Relaxed point defects in ZnCd5O6 (P31m)

Each is one defect in a periodic cell, named by the atoms that it adds and removes. Nearby atoms may have rearranged, and its site needn't be the most stable one. Unless it was free, the lattice is the bulk crystal's, which may come from another functional.

One Cd vacancy (Cd29O36Zn6, net moment 1.3 μB), relaxed in r2SCAN:
71
Lattice="-9.2678 -5.3507 0 9.2678 -5.3507 0 0 0 11.1963" pbc="T T T"
Cd 3.089 -1.784 0
O -3.12 -5.329 1.928
O 3.124 -5.335 1.928
O -0.004 -0.037 1.928
O -3.078 -8.887 2.144
O 3.057 -8.924 2.144
O 0.021 -3.592 2.144
O -3.089 -1.784 2.169
O 3.089 -1.784 2.214
Cd -0.998 -9.004 2.752
Cd -4.081 -7.075 2.795
Cd 2.118 -7.064 2.752
Cd -7.279 -5.347 2.795
Cd -1.121 -5.335 2.752
Cd 5.13 -5.327 2.774
Cd -4.13 -3.596 2.774
Cd 2.091 -3.63 2.795
Cd -0.999 -1.779 2.774
O 0 -7.134 2.955
O -0.993 -9.15 5.006
O -4.04 -6.976 5.008
O 2.242 -6.987 5.006
O -7.385 -5.362 5.008
O -1.249 -5.266 5.006
O 5.016 -5.332 4.989
O -4.068 -3.691 4.989
O 2.157 -3.714 5.008
O -0.948 -1.678 4.989
Cd 0 -7.134 5.307
Cd -3.081 -8.896 5.579
Cd 3.066 -8.922 5.579
Zn 3.127 -5.351 5.587
Zn -3.108 -5.318 5.587
Cd 0.015 -3.585 5.579
Cd -3.089 -1.784 5.555
Cd 3.089 -1.784 5.554
Zn -0.019 -0.033 5.587
O -3.116 -5.321 7.548
O 3.128 -5.342 7.548
O -0.012 -0.038 7.548
O 0 -7.134 7.559
O -3.077 -8.888 7.791
O 3.057 -8.922 7.791
O 0.02 -3.593 7.791
O -3.089 -1.784 7.774
O 3.089 -1.784 7.766
Cd -0.949 -8.92 8.34
Cd 2.021 -7.063 8.34
Cd -1.072 -5.419 8.34
Cd -4.096 -7.066 8.382
Cd -7.279 -5.365 8.382
Cd 5.126 -5.334 8.399
Cd -4.122 -3.596 8.399
Cd 2.107 -3.621 8.382
Cd -1.003 -1.772 8.399
O -1.041 -9.305 10.471
O 2.4 -6.951 10.471
O -1.359 -5.147 10.471
O -4.062 -6.964 10.604
O -7.384 -5.386 10.604
O 5.047 -5.306 10.618
O -4.106 -3.678 10.618
O 2.178 -3.702 10.604
O -0.94 -1.717 10.618
Cd 2.994 -8.904 11.126
Cd -3.03 -8.842 11.126
Cd 0.036 -3.657 11.126
Cd -3.089 -1.784 11.146
Zn -3.135 -5.309 11.16
Zn 3.149 -5.332 11.16
Zn -0.013 -0.061 11.16
